Relaxed structures: Im-3m Ta(110) on Pnma SrV2O6(100)

12 cells of Ta(110) on 2 of SrV2O6(100), with [3-31] along [010]; the film is strained by +2.6% and −3.3% in the plane and +0.5% along its normal. The learned potential PET-MAD placed the film on the substrate, for up to three pairs of terminations. DFT then relaxed up to 6 Å on each side of the interface, with the rest of the substrate held and the rest of the film rigid, and the same atoms of each slab alone.

The interface (O96Sr16Ta60V32), relaxed in r2SCAN+rVV10:
204
Lattice="-7.2916 0 0 -3.6458 -12.5364 0 0 0 46.08" pbc="T T F"
O -8.207 -4.747 7.103
O -4.561 -4.747 7.103
V -8.204 -4.483 8.652
V -4.559 -4.483 8.652
O -4.56 -2.819 8.946
O -0.914 -2.819 8.946
O -6.383 -4.932 9.078
O -2.737 -4.932 9.078
O -8.204 -12.255 9.717
O -4.558 -12.255 9.717
Sr -6.382 -1.535 10.041
Sr -2.736 -1.535 10.041
O -8.204 -5.507 10.531
O -4.559 -5.507 10.531
O -8.199 -9.766 10.74
O -4.553 -9.766 10.74
V -6.379 -5.137 10.993
V -2.733 -5.137 10.993
V -8.203 -11.352 11.108
V -4.558 -11.352 11.108
O -10.026 -11.66 11.631
O -6.38 -11.66 11.631
O -6.376 -3.644 11.588
O -2.73 -3.644 11.588
O -4.558 -1.376 11.877
O -0.913 -1.376 11.877
O -6.38 -6.242 12.313
O -2.734 -6.242 12.313
Sr -8.204 -7.847 12.351
Sr -4.558 -7.847 12.351
O -8.204 -11.376 13.186
O -4.559 -11.376 13.186
O -6.381 -9.324 13.283
O -2.735 -9.324 13.283
V -10.028 -10.95 13.545
V -6.382 -10.95 13.545
V -4.558 -1.619 13.509
V -0.912 -1.619 13.509
O -8.202 -3.235 13.831
O -4.556 -3.235 13.831
O -6.38 -1.143 13.837
O -2.734 -1.143 13.837
O -8.203 -6.547 14.508
O -4.557 -6.547 14.508
Sr -6.38 -4.75 14.779
Sr -2.734 -4.75 14.779
O -10.026 -11.209 15.194
O -6.38 -11.209 15.194
O -4.557 -0.825 15.389
O -0.911 -0.825 15.389
O -8.203 -8.958 15.608
O -4.557 -8.958 15.608
V -6.38 -1.114 15.871
V -2.734 -1.114 15.871
V -8.203 -7.383 15.98
V -4.557 -7.383 15.98
O -6.38 -2.69 16.243
O -2.734 -2.69 16.243
O -6.38 -7.093 16.462
O -2.734 -7.093 16.462
O -8.203 -4.941 16.657
O -4.557 -4.941 16.657
Sr -8.203 -11.018 17.072
Sr -4.557 -11.018 17.072
O -6.38 -0.279 17.343
O -2.734 -0.279 17.343
O -8.203 -7.384 18.028
O -4.557 -7.384 18.028
O -10.026 -9.475 18.077
O -6.38 -9.475 18.077
V -8.203 -4.686 18.31
V -4.557 -4.686 18.31
V -6.38 -7.85 18.372
V -2.734 -7.85 18.372
O -4.557 -3.062 18.605
O -0.911 -3.062 18.605
O -6.38 -5.152 18.655
O -2.734 -5.152 18.655
O -8.203 -12.257 19.339
O -4.557 -12.257 19.339
Sr -6.38 -1.518 19.611
Sr -2.734 -1.518 19.611
O -6.38 -7.596 20.025
O -2.734 -7.596 20.025
O -8.203 -5.443 20.221
O -4.557 -5.443 20.221
O -8.203 -9.846 20.439
O -4.557 -9.846 20.439
V -6.38 -5.154 20.702
V -2.734 -5.154 20.702
V -8.203 -11.422 20.812
V -4.557 -11.422 20.812
O -6.38 -3.578 21.075
O -2.734 -3.578 21.075
O -10.026 -11.711 21.293
O -6.38 -11.711 21.293
O -4.557 -1.328 21.489
O -0.911 -1.328 21.489
Sr -8.203 -7.787 21.904
Sr -4.557 -7.787 21.904
O -6.38 -5.989 22.175
O -2.734 -5.989 22.175
O -4.563 -11.487 22.859
O -8.199 -11.416 22.905
O -2.785 -9.354 22.891
O -6.339 -9.326 22.889
V -0.922 -1.461 23.147
V -10.044 -10.97 23.202
V -6.366 -10.946 23.193
V -4.568 -1.451 23.169
O -4.567 -3.082 23.452
O -0.912 -3.091 23.46
O -6.413 -1.03 23.54
O -2.726 -1.03 23.564
O -4.487 -6.384 24.132
O -8.225 -6.177 24.138
Sr -6.357 -4.619 24.145
Sr -2.752 -4.57 24.194
O -10.108 -11.21 24.872
O -6.281 -11.153 24.868
O -8.314 -8.671 25.053
O -4.588 -0.724 25.159
O -0.927 -0.808 25.377
V -8.242 -7.114 25.563
V -6.4 -1.211 25.552
V -2.77 -1.131 25.573
V -4.511 -7.046 25.714
O -3.998 -8.795 25.909
O -6.408 -6.651 25.923
O -6.359 -2.795 25.858
O -2.815 -2.693 25.958
O -2.668 -6.389 26.059
Sr -8.2 -10.877 26.32
Sr -4.543 -11.099 26.645
V -2.914 -8.006 27.194
O -6.295 -0.451 27.307
O -2.957 -0.155 27.275
O -6.345 -9.429 27.556
V -6.381 -7.662 27.569
O -8.359 -7.561 27.574
O -4.521 -6.871 27.626
O -9.817 -9.805 28.095
O -6.749 -5.891 28.546
Ta -6.124 -1.026 29.162
Ta -3.335 -0.114 29.188
Ta -6.213 -9.527 29.599
Ta -5.045 -6.329 29.619
Ta -8.786 -10.61 29.724
Ta -3.535 -8.773 29.673
Ta -8.002 -7.232 29.68
O -2.905 -6.804 29.658
Ta -2.41 -4.83 29.66
Ta -6.965 -4.182 29.657
Ta -4.382 -3.07 29.737
Ta -1.545 -2.094 29.715
Ta -4.364 -11.658 30.006
Ta -5.707 -7.843 31.941
Ta -2.933 -6.802 31.882
Ta -9.344 -12.082 31.957
Ta -6.635 -11.046 31.953
Ta -3.881 -9.959 32.047
Ta -8.414 -8.933 31.952
Ta -7.47 -5.71 32.006
Ta -4.756 -4.685 31.988
Ta -2.025 -3.622 32.015
Ta -6.569 -2.599 31.952
Ta -3.895 -1.592 31.958
Ta -1.179 -0.607 32.039
Ta -4.332 -11.513 34.317
Ta -8.889 -10.468 34.317
Ta -6.155 -9.423 34.317
Ta -3.42 -8.379 34.317
Ta -7.978 -7.334 34.317
Ta -5.243 -6.289 34.317
Ta -2.509 -5.244 34.317
Ta -7.066 -4.2 34.317
Ta -4.332 -3.155 34.317
Ta -1.598 -2.11 34.317
Ta -6.155 -1.066 34.317
Ta -3.42 -0.021 34.317
Ta -9.345 -12.036 36.687
Ta -6.611 -10.992 36.687
Ta -3.877 -9.947 36.687
Ta -8.434 -8.902 36.687
Ta -5.699 -7.857 36.687
Ta -2.965 -6.813 36.687
Ta -7.522 -5.768 36.687
Ta -4.788 -4.723 36.687
Ta -2.054 -3.679 36.687
Ta -6.611 -2.634 36.687
Ta -3.877 -1.589 36.687
Ta -1.142 -0.544 36.687
Ta -4.331 -11.517 38.907
Ta -8.888 -10.473 38.907
Ta -6.154 -9.428 38.907
Ta -3.42 -8.383 38.907
Ta -7.977 -7.339 38.907
Ta -5.242 -6.294 38.907
Ta -2.508 -5.249 38.907
Ta -7.065 -4.204 38.907
Ta -4.331 -3.16 38.907
Ta -1.597 -2.115 38.907
Ta -6.154 -1.07 38.907
Ta -3.42 -0.026 38.907

The strained slab of Im-3m Ta(110) alone (Ta60), relaxed in r2SCAN+rVV10:
60
Lattice="-7.2916 0 0 -3.6458 -12.5364 0 0 0 22.4" pbc="T T F"
Ta -4.291 -11.537 6.608
Ta -8.849 -10.492 6.608
Ta -6.114 -9.448 6.608
Ta -3.381 -8.403 6.608
Ta -7.938 -7.358 6.608
Ta -5.202 -6.313 6.608
Ta -2.469 -5.269 6.608
Ta -7.026 -4.224 6.608
Ta -4.291 -3.179 6.608
Ta -1.557 -2.134 6.608
Ta -6.115 -1.09 6.608
Ta -3.381 -0.045 6.608
Ta -9.304 -12.059 8.851
Ta -6.569 -11.015 8.851
Ta -3.835 -9.97 8.85
Ta -8.392 -8.925 8.85
Ta -5.657 -7.881 8.85
Ta -2.924 -6.836 8.851
Ta -7.481 -5.792 8.851
Ta -4.746 -4.747 8.851
Ta -2.012 -3.702 8.85
Ta -6.569 -2.658 8.851
Ta -3.835 -1.613 8.851
Ta -1.1 -0.568 8.851
Ta -4.291 -11.537 11.202
Ta -8.849 -10.492 11.202
Ta -6.114 -9.448 11.202
Ta -3.38 -8.403 11.202
Ta -7.937 -7.358 11.202
Ta -5.203 -6.314 11.202
Ta -2.468 -5.269 11.202
Ta -7.026 -4.224 11.202
Ta -4.291 -3.18 11.202
Ta -1.557 -2.135 11.202
Ta -6.114 -1.09 11.202
Ta -3.38 -0.045 11.202
Ta -9.305 -12.061 13.572
Ta -6.57 -11.016 13.572
Ta -3.836 -9.971 13.572
Ta -8.393 -8.927 13.572
Ta -5.659 -7.882 13.572
Ta -2.925 -6.837 13.572
Ta -7.482 -5.793 13.572
Ta -4.747 -4.748 13.572
Ta -2.013 -3.703 13.572
Ta -6.57 -2.659 13.572
Ta -3.836 -1.614 13.572
Ta -1.102 -0.569 13.572
Ta -4.29 -11.542 15.792
Ta -8.848 -10.497 15.792
Ta -6.113 -9.453 15.792
Ta -3.379 -8.408 15.792
Ta -7.936 -7.363 15.792
Ta -5.202 -6.318 15.792
Ta -2.468 -5.274 15.792
Ta -7.025 -4.229 15.792
Ta -4.29 -3.184 15.792
Ta -1.556 -2.14 15.792
Ta -6.113 -1.095 15.792
Ta -3.379 -0.05 15.792
